Relaxed surfaces of HfScCu2As3 (R3m)

Miller indices refer to the conventional cell with roughly a = 3.9 Å, c = 28.4 Å. A slab's termination, or an adsorbate's site, needn't be the most stable one. Unless it was free, the lattice is the bulk crystal's, which may come from another functional.

A (0001) slab (3 As, 2 Cu, 1 Hf and 1 Sc atoms), relaxed in RPBE with the first 4 atoms held:
7
Lattice="3.9749 0 0 -1.9875 3.4424 0 0 0 22.8565" pbc="T T F"
Cu 0 0 6.631
As 1.987 1.147 6.907
Sc 0 2.295 8.528
As 0 0 10.187
Hf 1.987 1.147 11.742
Cu 0 0 13.45
As 0 2.295 13.508

A (0001) slab with OH added as an adsorbate (9 As, 6 Cu, 1 H, 3 Hf, 1 O and 3 Sc atoms), relaxed in RPBE with the first 12 atoms held:
23
Lattice="0 6.8848 0 -5.9624 3.4424 0 0 0 22.8565" pbc="T T F"
Cu 0 0 6.631
Cu -1.987 3.442 6.631
Cu -3.975 6.885 6.631
As -1.987 1.147 6.907
As -3.975 4.59 6.907
As 0 4.59 6.907
Sc -3.975 2.295 8.528
Sc 0 2.295 8.528
Sc -1.987 5.737 8.528
As 0 0 10.187
As -1.987 3.442 10.187
As -3.975 6.885 10.187
Hf -1.948 1.127 11.78
Hf -4.011 4.568 11.784
Hf -5.96 8.074 11.778
As -4.029 2.329 13.387
As -5.959 5.675 13.388
As -1.942 5.763 13.352
Cu -1.984 3.439 13.562
Cu -3.975 6.89 13.562
Cu -0.002 0.001 14.309
O -0.252 6.728 16.148
H -5.481 3.692 16.641

A (0001) slab with OH added as an adsorbate (9 As, 6 Cu, 1 H, 3 Hf, 1 O and 3 Sc atoms), relaxed in RPBE with the first 12 atoms held:
23
Lattice="0 6.8848 0 -5.9624 3.4424 0 0 0 22.8565" pbc="T T F"
As -3.975 2.295 6.839
As 0 2.295 6.839
As -1.987 5.737 6.839
Cu 0 0 6.896
Cu -1.987 3.442 6.896
Cu -3.975 6.885 6.896
Hf -1.987 1.147 8.604
Hf -3.975 4.59 8.604
Hf 0 4.59 8.604
As 0 0 10.169
As -1.987 3.442 10.169
As -3.975 6.885 10.169
Sc -0.013 2.129 11.822
Sc -3.963 2.34 11.752
Sc -1.992 5.774 11.764
As -3.961 4.573 13.43
As 0 4.686 13.375
Cu -4.025 6.881 13.439
As -2.021 8.023 13.446
Cu -1.946 3.448 13.505
Cu -0.012 0.182 14.042
O -0.023 5.357 15.272
H -5.078 8.657 15.607

A (0001) slab with OH added as an adsorbate (9 As, 6 Cu, 1 H, 3 Hf, 1 O and 3 Sc atoms), relaxed in RPBE with the first 12 atoms held:
23
Lattice="0 6.8848 0 -5.9624 3.4424 0 0 0 22.8565" pbc="T T F"
As -3.975 2.295 6.839
As 0 2.295 6.839
As -1.987 5.737 6.839
Cu 0 0 6.896
Cu -1.987 3.442 6.896
Cu -3.975 6.885 6.896
Hf -1.987 1.147 8.604
Hf -3.975 4.59 8.604
Hf 0 4.59 8.604
As 0 0 10.169
As -1.987 3.442 10.169
As -3.975 6.885 10.169
Sc -0.039 2.31 11.755
Sc -1.947 5.765 11.758
Sc -3.985 9.13 11.752
Cu -2.002 3.445 13.328
Cu -3.979 6.874 13.347
Cu -5.953 3.448 13.4
As -0.006 4.587 13.491
As -1.991 8.031 13.49
As -3.971 4.591 13.674
O -3.977 4.609 15.536
H -3.13 4.999 15.822

A (0001) slab (9 As, 6 Cu, 3 Hf and 3 Sc atoms), relaxed in RPBE with the first 12 atoms held:
21
Lattice="0 6.8848 0 -5.9624 3.4424 0 0 0 22.8565" pbc="T T F"
Cu 0 0 6.631
Cu -1.987 3.442 6.631
Cu -3.975 6.885 6.631
As -1.987 1.147 6.907
As -3.975 4.59 6.907
As 0 4.59 6.907
Sc -3.975 2.295 8.528
Sc 0 2.295 8.528
Sc -1.987 5.737 8.528
As 0 0 10.187
As -1.987 3.442 10.187
As -3.975 6.885 10.187
Hf -3.975 4.59 11.739
Hf -0.001 4.59 11.74
Hf -1.989 8.032 11.74
Cu -1.989 3.442 13.443
Cu -3.976 6.884 13.443
Cu -0.001 6.884 13.439
As -0.001 2.294 13.51
As -1.988 5.737 13.513
As -3.976 9.179 13.512
